Relaxed structures from a DFT study of a free-standing 1.07 nm diameter [100] nanowire of Au (Fm-3m); 21 atoms per repeat

They can include metastable forms, forms that only their symmetry keeps from distorting, and reference structures, such as a clean host or a free molecule. Many lattices were held, and may come from another functional.

A wire (21 Au atoms), relaxed in PBEsol:
21
Lattice="4.1272 0 0 0 20.2 0 0 -10.1 17.4937" pbc="T F F"
Au 2.064 3.57 4.622
Au 2.064 6.53 4.622
Au 0 5.05 5.692
Au 0 2.205 5.902
Au 0 7.895 5.902
Au 2.064 0.925 7.267
Au 2.064 9.175 7.267
Au 2.064 3.671 7.367
Au 2.064 6.429 7.367
Au 0 1.995 8.747
Au 0 5.05 8.747
Au 0 8.105 8.747
Au 2.064 3.671 10.126
Au 2.064 6.429 10.126
Au 2.064 0.925 10.227
Au 2.064 9.175 10.227
Au 0 2.205 11.592
Au 0 7.895 11.592
Au 0 5.05 11.801
Au 2.064 3.57 12.871
Au 2.064 6.53 12.871

A wire (21 Au atoms), relaxed in r2SCAN:
21
Lattice="4.1272 0 0 0 20.2 0 0 -10.1 17.4937" pbc="T F F"
Au 2.064 3.517 4.576
Au 2.064 6.583 4.576
Au 0 5.05 5.594
Au 0 2.177 5.872
Au 0 7.924 5.873
Au 2.064 0.878 7.214
Au 2.064 9.221 7.214
Au 2.064 3.658 7.354
Au 2.064 6.441 7.354
Au 0 1.897 8.747
Au 0 5.05 8.747
Au 0 8.203 8.747
Au 2.064 3.659 10.14
Au 2.064 6.442 10.14
Au 2.064 0.879 10.28
Au 2.064 9.222 10.28
Au 0 2.176 11.621
Au 0 7.924 11.621
Au 0 5.05 11.9
Au 2.064 3.517 12.918
Au 2.064 6.583 12.918
